Relaxed crystal structures

Ho2AlSi2 (Immm), relaxed in PBE:
{"group": "Immm", "cell": {"a": 4.066, "b": 5.706, "c": 8.665}, "sites": [["Ho", "4i", 0, 0, 0.2894], ["Al", "2b", 0, 0.5, 0.5], ["Si", "4g", 0, 0.2896, 0]]}

Ho3NiAl3Si2 (P-62m), relaxed in PBE:
{"group": "P-62m", "cell": {"a": 6.823, "c": 4.166}, "sites": [["Ho", "3g", 0.5924, 0, 0.5], ["Al", "3f", 0.2336, 0, 0], ["Si", "2c", "1/3", "2/3", 0], ["Ni", "1b", 0, 0, 0.5]]}

BaAlSi (P-6m2), relaxed in PBE:
{"group": "P-6m2", "cell": {"a": 4.318, "c": 5.168}, "sites": [["Ba", "1a", 0, 0, 0], ["Al", "1d", "1/3", "2/3", 0.5], ["Si", "1f", "2/3", "1/3", 0.5]]}

Ho3FeAl3Si2 (P-62m), relaxed in PBE:
{"group": "P-62m", "cell": {"a": 6.84, "c": 4.169}, "sites": [["Ho", "3g", 0.59, 0, 0.5], ["Al", "3f", 0.2292, 0, 0], ["Si", "2c", "1/3", "2/3", 0], ["Fe", "1b", 0, 0, 0.5]]}

Sc3FeAl3Si2 (P-62m), relaxed in PBE:
{"group": "P-62m", "cell": {"a": 6.588, "c": 3.994}, "sites": [["Sc", "3g", 0.5883, 0, 0.5], ["Al", "3f", 0.2341, 0, 0], ["Si", "2c", "1/3", "2/3", 0], ["Fe", "1b", 0, 0, 0.5]]}

Sc3CoAl3Si2 (P-62m), relaxed in PBE:
{"group": "P-62m", "cell": {"a": 6.585, "c": 3.973}, "sites": [["Sc", "3g", 0.5929, 0, 0.5], ["Al", "3f", 0.236, 0, 0], ["Si", "2c", "1/3", "2/3", 0], ["Co", "1b", 0, 0, 0.5]]}

Sc3NiAl3Si2 (P-62m), relaxed in PBE:
{"group": "P-62m", "cell": {"a": 6.595, "c": 3.971}, "sites": [["Sc", "3g", 0.5899, 0, 0.5], ["Al", "3f", 0.2379, 0, 0], ["Si", "2c", "1/3", "2/3", 0], ["Ni", "1b", 0, 0, 0.5]]}

Ba3Al2Si2 (Immm), relaxed in PBE:
{"group": "Immm", "cell": {"a": 5.107, "b": 20.065, "c": 4.305}, "sites": [["Ba", "2c", 0.5, 0.5, 0], ["Ba", "4g", 0, 0.1846, 0], ["Si", "4g", 0, 0.3663, 0], ["Al", "4h", 0, 0.4346, 0.5]]}

Zr2AlSi (Amm2), relaxed in PBE:
{"group": "Amm2", "cell": {"a": 3.856, "b": 3.838, "c": 10.197}, "sites": [["Zr", "2a", 0, 0, 0.15], ["Si", "2a", 0, 0, 0.4257], ["Al", "2b", 0.5, 0, 0.5832], ["Zr", "2b", 0.5, 0, 0.8599]]}

Lu3CoAl3Si2 (P-62m), relaxed in PBE:
{"group": "P-62m", "cell": {"a": 6.736, "c": 4.084}, "sites": [["Lu", "3g", 0.5927, 0, 0.5], ["Al", "3f", 0.2325, 0, 0], ["Si", "2c", "1/3", "2/3", 0], ["Co", "1b", 0, 0, 0.5]]}

LuCoAl2 (Cmcm), relaxed in PBE:
{"group": "Cmcm", "cell": {"a": 3.989, "b": 9.746, "c": 6.993}, "sites": [["Lu", "4c", 0, 0.4379, 0.25], ["Co", "4c", 0, 0.7168, 0.25], ["Al", "8f", 0, 0.1558, 0.055]]}
